Relaxed crystal structures

TiMn2 (P63/mmc), relaxed in PBE:
{"group": "P6_3/mmc", "cell": {"a": 4.73, "c": 7.814}, "sites": [["Ti", "4f", "1/3", "2/3", 0.063], ["Mn", "2a", 0, 0, 0], ["Mn", "6h", 0.8277, 0.6554, 0.25]]}

Hf2Mn3Al (P63/mmc), relaxed in r2SCAN:
{"group": "P6_3/mmc", "cell": {"a": 5.18, "c": 8.391}, "sites": [["Hf", "4f", "1/3", "2/3", 0.067], ["Al", "2a", 0, 0, 0], ["Mn", "6h", 0.8281, 0.6562, 0.25]]}

Lu2Mn3Fe (Ama2), relaxed in r2SCAN:
{"group": "Ama2", "cell": {"a": 8.668, "b": 9.384, "c": 5.254}, "sites": [["Lu", "8c", 0.0621, 0.1654, 0], ["Mn", "4b", 0.25, 0.1595, 0.4945], ["Mn", "4b", 0.25, 0.409, 0.7103], ["Mn", "4b", 0.25, 0.4214, 0.2126], ["Fe", "4a", 0, 0, 0.4736]]}

Lu2Mn3Ir (P63/mmc), relaxed in r2SCAN:
{"group": "P6_3/mmc", "cell": {"a": 5.294, "c": 8.724}, "sites": [["Lu", "4f", "1/3", "2/3", 0.0648], ["Ir", "2a", 0, 0, 0], ["Mn", "6h", 0.8314, 0.6628, 0.25]]}

Y2Mn3Ru (P63/mmc), relaxed in r2SCAN:
{"group": "P6_3/mmc", "cell": {"a": 5.429, "c": 8.844}, "sites": [["Y", "4f", "1/3", "2/3", 0.0626], ["Ru", "2a", 0, 0, 0], ["Mn", "6h", 0.8349, 0.6698, 0.25]]}

Sc2Mn3Os (P63/mmc), relaxed in r2SCAN:
{"group": "P6_3/mmc", "cell": {"a": 5.133, "c": 8.513}, "sites": [["Sc", "4f", "1/3", "2/3", 0.065], ["Os", "2a", 0, 0, 0], ["Mn", "6h", 0.8303, 0.6606, 0.25]]}

Sc2Mn3Rh (P63/mmc), relaxed in r2SCAN:
{"group": "P6_3/mmc", "cell": {"a": 5.166, "c": 8.586}, "sites": [["Sc", "4f", "1/3", "2/3", 0.0622], ["Rh", "2a", 0, 0, 0], ["Mn", "6h", 0.8316, 0.6632, 0.25]]}

Sc2Mn3Ir (P63/mmc), relaxed in r2SCAN:
{"group": "P6_3/mmc", "cell": {"a": 5.13, "c": 8.647}, "sites": [["Sc", "4f", "1/3", "2/3", 0.0607], ["Ir", "2a", 0, 0, 0], ["Mn", "6h", 0.8319, 0.6638, 0.25]]}

Th2Mn3Os (P63/mmc), relaxed in r2SCAN:
{"group": "P6_3/mmc", "cell": {"a": 5.476, "c": 8.959}, "sites": [["Th", "4f", "1/3", "2/3", 0.0622], ["Os", "2a", 0, 0, 0], ["Mn", "6h", 0.836, 0.672, 0.25]]}

Sc2Mn3Rh (R-3m), relaxed in r2SCAN:
{"group": "R-3m", "cell": {"a": 5.142, "c": 12.927}, "sites": [["Sc", "6c", 0, 0, 0.3742], ["Rh", "3a", 0, 0, 0], ["Mn", "9d", 0.5, 0, 0.5]]}

Sc2Mn3Rh (Cmcm), relaxed in r2SCAN:
{"group": "Cmcm", "cell": {"a": 5.139, "b": 9.22, "c": 8.353}, "sites": [["Sc", "8f", 0, 0.3285, 0.0635], ["Mn", "4a", 0, 0, 0], ["Rh", "4c", 0, 0.8236, 0.25], ["Mn", "8g", 0.2376, 0.5752, 0.25]]}
